Relaxed structures from a DFT study of the gas-phase abstraction TaBr5 + CH3 → TaBr4 + CH3Br

They can include metastable forms and fragments. Learned potentials proposed many of the starting structures.

A free molecule (4 Br and 1 Ta atoms, doublet), relaxed in ωB97X-D3(BJ):
5
pbc="F F F"
Ta 0 0 -0.001
Br 0.723 -2.009 -1.125
Br -2.218 0.438 -0.842
Br 0.252 -0.462 2.355
Br 1.243 2.032 -0.387

The products' complex (5 Br, 1 C, 3 H and 1 Ta atoms, doublet), relaxed in ωB97X-D3(BJ):
10
pbc="F F F"
Ta -0.327 1.419 0.745
Br 0.364 3.464 1.878
Br -1.209 -0.858 -0.527
Br -2.745 1.786 0.821
Br 0.565 -0.125 2.412
Br 0.787 1.898 -1.373
C 0.435 -1.782 -0.938
H 0.942 -1.973 0.014
H 0.166 -2.712 -1.45
H 1.022 -1.118 -1.581

The reactants' complex (5 Br, 1 C, 3 H and 1 Ta atoms, doublet), relaxed in ωB97X-D3(BJ):
10
pbc="F F F"
Ta 0.677 -0.857 -0.205
Br -0.528 -0.689 -2.343
Br 2.032 -2.777 -0.609
Br 2.185 0.911 -1.017
Br -1.31 -1.947 0.755
Br 1.377 -0.28 2.081
C -1.048 1.323 0.317
H -0.352 2.062 -0.088
H -1.905 1.03 -0.292
H -1.129 1.225 1.402
